Relaxed surfaces of TaAlPd6 (P63/mmc)

Miller indices refer to the conventional cell with roughly a = 5.5 Å, c = 9.0 Å. A slab's termination, or an adsorbate's site, needn't be the most stable one. Unless it was free, the lattice is the bulk crystal's, which may come from another functional.

A (0001) slab (4 Al, 24 Pd and 4 Ta atoms), relaxed in r2SCAN with the first 16 atoms held:
32
Lattice="5.5211 0 0 -2.7606 4.7814 0 0 0 30.6138" pbc="T T F"
Pd 1.381 0.797 11.94
Pd 4.14 0.797 11.94
Al 0 3.188 11.94
Pd 2.761 3.187 11.94
Ta 0 0 14.184
Pd 2.761 0 14.184
Pd -1.38 2.391 14.184
Pd 1.38 2.391 14.184
Pd 0 1.595 16.429
Al 2.761 1.594 16.429
Pd -1.379 3.984 16.429
Pd 1.379 3.984 16.429
Ta 0 0 18.674
Pd 2.761 0 18.674
Pd -1.38 2.391 18.674
Pd 1.38 2.391 18.674
Pd 0 1.578 7.456
Pd -1.394 3.992 7.456
Pd 1.394 3.992 7.456
Al 2.761 1.594 7.648
Ta 0 0 9.589
Pd -1.367 2.398 9.721
Pd 1.367 2.398 9.721
Pd 0 4.766 9.721
Pd 1.384 0.799 20.915
Pd 4.138 0.799 20.915
Pd 2.761 3.184 20.915
Al 0 3.188 21.05
Ta 0 0 22.974
Pd -1.356 2.405 23.185
Pd 1.356 2.405 23.185
Pd 0 4.754 23.185

A (10-10) slab (6 Al, 36 Pd and 6 Ta atoms), relaxed in r2SCAN:
48
Lattice="5.5211 0 0 0 8.9793 0 0 0 29.2443" pbc="T T F"
Pd 1.396 8.852 7.617
Pd 4.125 8.852 7.617
Pd 2.761 6.46 8.281
Al 0 6.962 8.462
Pd 1.369 2.339 9.032
Pd 4.152 2.339 9.032
Pd 0 4.691 9.497
Ta 2.761 8.922 9.791
Ta 2.761 4.408 9.874
Pd 0 0.157 9.987
Pd 1.385 6.764 10.668
Pd 4.136 6.764 10.668
Pd 2.761 2.136 11.41
Al 0 2.336 11.355
Pd 1.37 4.441 12.105
Pd 4.152 4.441 12.105
Pd 1.381 8.93 12.35
Pd 4.14 8.93 12.35
Pd 0 6.649 13.047
Al 2.761 6.774 13.068
Pd 1.376 2.264 13.802
Pd 4.145 2.264 13.802
Pd 2.761 4.562 14.489
Ta 0 4.471 14.611
Ta 0 8.96 14.633
Pd 2.761 0.072 14.756
Pd 1.376 6.754 15.442
Pd 4.145 6.754 15.442
Pd 0 2.159 16.197
Al 2.761 2.285 16.177
Pd 1.381 4.44 16.895
Pd 4.14 4.44 16.895
Pd 1.37 8.93 17.139
Pd 4.152 8.93 17.139
Pd 2.761 6.626 17.834
Al 0 6.825 17.889
Pd 1.385 2.275 18.576
Pd 4.136 2.275 18.576
Pd 0 4.646 19.257
Ta 2.761 8.898 19.37
Ta 2.761 4.432 19.454
Pd 0 0.201 19.747
Pd 1.369 6.829 20.212
Pd 4.152 6.829 20.212
Al 0 2.472 20.783
Pd 2.761 1.971 20.963
Pd 1.396 4.362 21.628
Pd 4.125 4.362 21.628

A (10-11) slab (6 Al, 36 Pd and 6 Ta atoms), relaxed in r2SCAN with the first 16 atoms held:
48
Lattice="5.5211 0 0 2.7606 10.173 0 0 0 26.1548" pbc="T T F"
Pd 1.379 3.322 11.67
Pd 4.142 3.322 11.67
Pd 1.38 0.592 12.022
Pd 4.141 0.592 12.022
Ta 2.761 5.678 12.022
Pd 5.521 5.678 12.022
Pd 4.142 8.035 12.373
Pd 6.901 8.035 12.373
Al 2.761 2.199 13.78
Pd 5.521 2.199 13.779
Pd 1.38 4.555 14.132
Pd 4.141 4.555 14.132
Ta 2.761 9.641 14.132
Pd 5.521 9.641 14.132
Pd 2.761 6.91 14.484
Al 5.521 6.911 14.484
Pd 4.167 5.679 7.488
Pd 6.876 5.679 7.488
Pd 2.761 7.987 7.847
Pd 1.368 2.873 7.873
Pd 4.153 2.873 7.873
Ta 5.521 7.933 7.994
Pd 1.381 0.1 8.11
Pd 4.14 0.1 8.11
Al 5.521 4.444 9.469
Pd 2.761 4.481 9.578
Ta 2.761 1.773 9.8
Pd 5.521 1.668 9.903
Pd 4.136 6.81 9.94
Pd 6.907 6.81 9.94
Al 2.761 9.205 10.194
Pd 5.521 9.177 10.264
Pd 1.385 1.074 15.9
Pd 4.136 1.074 15.9
Pd 2.761 3.409 16.186
Pd 4.131 8.522 16.285
Pd 6.911 8.522 16.285
Ta 5.521 3.363 16.395
Pd 4.143 5.788 16.594
Pd 6.899 5.788 16.594
Al 5.521 0.07 17.865
Ta 5.521 7.375 18.138
Pd 5.521 10.029 18.081
Pd 1.356 2.375 18.412
Pd 4.165 2.375 18.412
Pd 2.761 7.316 18.439
Al 2.761 4.581 18.49
Pd 5.521 4.807 18.795

A (20-21) slab (10 Al, 60 Pd and 10 Ta atoms), relaxed in r2SCAN with the first 32 atoms held:
80
Lattice="5.5211 0 0 2.7606 18.5842 0 0 0 25.489" pbc="T T F"
Pd 1.38 2.493 11.108
Pd 4.141 2.493 11.108
Ta 2.761 11.785 11.108
Pd 5.521 11.785 11.108
Pd 2.761 9.206 12.072
Al 5.521 9.206 12.071
Pd 4.142 18.498 12.07
Pd 6.901 18.498 12.07
Pd 1.38 6.832 12.263
Pd 4.141 6.832 12.263
Ta 2.761 16.124 12.263
Pd 5.521 16.124 12.263
Al 2.761 4.457 12.456
Pd 5.521 4.458 12.455
Pd 4.142 13.749 12.456
Pd 6.901 13.749 12.456
Pd 2.761 1.878 13.419
Ta 5.521 1.878 13.419
Pd 4.141 11.17 13.419
Pd 6.901 11.17 13.419
Pd 1.381 8.591 14.381
Pd 4.14 8.591 14.381
Pd 2.761 17.883 14.382
Al 5.521 17.883 14.381
Pd 2.761 6.217 14.574
Ta 5.521 6.217 14.574
Pd 4.141 15.509 14.574
Pd 6.901 15.509 14.574
Pd 1.381 3.842 14.767
Pd 4.14 3.842 14.767
Al 2.761 13.134 14.766
Pd 5.521 13.135 14.765
Pd 1.373 1.194 7.521
Pd 4.148 1.194 7.521
Pd 5.521 10.327 7.549
Pd 1.411 7.928 7.632
Pd 4.11 7.928 7.632
Pd 2.761 17.45 7.677
Pd 2.761 5.461 7.79
Al 2.761 10.321 7.765
Ta 5.521 17.371 7.844
Pd 4.163 15.092 7.854
Pd 6.879 15.092 7.854
Al 5.521 5.808 8.029
Pd 5.521 3.326 8.562
Pd 4.119 12.385 8.778
Pd 6.924 12.385 8.778
Ta 2.761 3.041 8.876
Al 5.521 0.577 9.699
Pd 2.761 0.503 9.802
Ta 2.761 7.407 9.812
Pd 4.142 9.786 9.814
Pd 6.9 9.786 9.814
Pd 5.521 7.45 10.013
Al 5.521 14.297 10.039
Pd 4.128 16.72 9.988
Pd 6.914 16.72 9.988
Pd 2.761 14.346 10.143
Pd 1.386 5.057 10.163
Pd 4.135 5.057 10.163
Pd 1.38 1.251 15.687
Pd 4.141 1.251 15.687
Pd 2.761 10.632 15.709
Ta 5.521 10.522 15.794
Al 2.761 7.968 16.619
Pd 5.521 7.901 16.711
Ta 5.521 14.83 16.724
Pd 4.133 17.248 16.797
Pd 6.909 17.248 16.797
Al 5.521 3.331 16.923
Pd 1.37 5.597 16.874
Pd 4.151 5.597 16.874
Pd 2.761 14.865 16.875
Pd 4.14 12.56 17.104
Pd 6.902 12.56 17.104
Pd 2.761 3.083 17.165
Ta 2.761 0.55 17.754
Pd 4.124 9.877 17.881
Pd 6.919 9.877 17.881
Pd 5.521 0.984 17.988
